Relaxed crystal structures

Y4CSe3 (I4/mmm), relaxed in r2SCAN:
{"group": "I4/mmm", "cell": {"a": 5.627, "c": 11.32}, "sites": [["Y", "4c", 0, 0.5, 0], ["Y", "4e", 0, 0, 0.2124], ["C", "2a", 0, 0, 0], ["Se", "2b", 0, 0, 0.5], ["Se", "4d", 0, 0.5, 0.25]]}

Tb4SiSe3 (I4/mmm), relaxed in r2SCAN:
{"group": "I4/mmm", "cell": {"a": 5.784, "c": 11.66}, "sites": [["Tb", "4c", 0, 0.5, 0], ["Tb", "4e", 0, 0, 0.2405], ["Si", "2a", 0, 0, 0], ["Se", "2b", 0, 0, 0.5], ["Se", "4d", 0, 0.5, 0.25]]}

Th4GeSe3 (I4/mmm), relaxed in r2SCAN:
{"group": "I4/mmm", "cell": {"a": 5.982, "c": 11.984}, "sites": [["Th", "4c", 0, 0.5, 0], ["Th", "4e", 0, 0, 0.2471], ["Ge", "2a", 0, 0, 0], ["Se", "2b", 0, 0, 0.5], ["Se", "4d", 0, 0.5, 0.25]]}

Tb4ZnSe3 (I4/mmm), relaxed in r2SCAN:
{"group": "I4/mmm", "cell": {"a": 5.795, "c": 11.577}, "sites": [["Tb", "4c", 0, 0.5, 0], ["Tb", "4e", 0, 0, 0.2485], ["Zn", "2a", 0, 0, 0], ["Se", "2b", 0, 0, 0.5], ["Se", "4d", 0, 0.5, 0.25]]}

Y4OSe3 (I4/mmm), relaxed in r2SCAN:
{"group": "I4/mmm", "cell": {"a": 5.601, "c": 11.158}, "sites": [["Y", "4c", 0, 0.5, 0], ["Y", "4e", 0, 0, 0.2056], ["O", "2a", 0, 0, 0], ["Se", "2b", 0, 0, 0.5], ["Se", "4d", 0, 0.5, 0.25]]}

Y4NS3 (I4/mmm), relaxed in r2SCAN:
{"group": "I4/mmm", "cell": {"a": 5.409, "c": 10.765}, "sites": [["Y", "4c", 0, 0.5, 0], ["Y", "4e", 0, 0, 0.2182], ["N", "2a", 0, 0, 0], ["S", "2b", 0, 0, 0.5], ["S", "4d", 0, 0.5, 0.25]]}
